Relaxed crystal structures

Na6SnO5 (I4mm), relaxed in HSE06:
{"group": "I4mm", "cell": {"a": 7.582, "c": 5.474}, "sites": [["Na", "4b", 0, 0.5, 0], ["Na", "8c", 0.1986, 0.1986, 0.1103], ["Sn", "2a", 0, 0, 0.6675], ["O", "2a", 0, 0, 0.3034], ["O", "8d", 0.2639, 0, 0.7627]]}

HfSnO3 (R-3), relaxed in HSE06:
{"group": "R-3", "cell": {"a": 5.4, "c": 22.849}, "sites": [["Sn", "6c", 0, 0, 0.0957], ["Hf", "6c", 0, 0, 0.3331], ["O", "18f", 0.3439, -0.0004, 0.048]]}

AlSn2TaO6 (R3), relaxed in HSE06:
{"group": "R3", "cell": {"a": 5.055, "c": 23.471}, "sites": [["Sn", "3a", 0, 0, 0.095], ["Sn", "3a", 0, 0, 0.9071], ["Al", "3a", 0, 0, 0.3343], ["Ta", "3a", 0, 0, 0.6678], ["O", "9b", 0.3512, -0.0103, 0.0461], ["O", "9b", -0.3613, -0.01, -0.0441]]}

SnSiO3 (R-3), relaxed in HSE06:
{"group": "R-3", "cell": {"a": 4.692, "c": 23.488}, "sites": [["Sn", "6c", 0, 0, 0.093], ["Si", "6c", 0, 0, 0.3333], ["O", "18f", 0.3714, -0.0001, 0.0415]]}

GaSn2TaO6 (R3), relaxed in HSE06:
{"group": "R3", "cell": {"a": 5.127, "c": 23.43}, "sites": [["Sn", "3a", 0, 0, 0.096], ["Sn", "3a", 0, 0, 0.9064], ["Ga", "3a", 0, 0, 0.3343], ["Ta", "3a", 0, 0, 0.668], ["O", "9b", 0.3525, 0.0002, 0.0474], ["O", "9b", -0.3521, 0.0007, -0.045]]}

AlSn2TaO6 (P-31c), relaxed in HSE06:
{"group": "P-31c", "cell": {"a": 5.055, "c": 15.838}, "sites": [["Sn", "4f", "1/3", "2/3", 0.3892], ["Al", "2d", "2/3", "1/3", 0.25], ["Ta", "2a", 0, 0, 0.25], ["O", "12i", 0.6846, 0.6565, 0.3168]]}

AlSn2TaO6 (R3m), relaxed in HSE06:
{"group": "R3m", "cell": {"a": 5.549, "c": 13.72}, "sites": [["Al", "3a", 0, 0, 0], ["Sn", "3a", 0, 0, 0.2256], ["Sn", "3a", 0, 0, 0.7215], ["Ta", "3a", 0, 0, 0.5004], ["O", "9b", 0.1585, 0.8415, 0.0989], ["O", "9b", 0.1612, 0.8388, 0.6019]]}
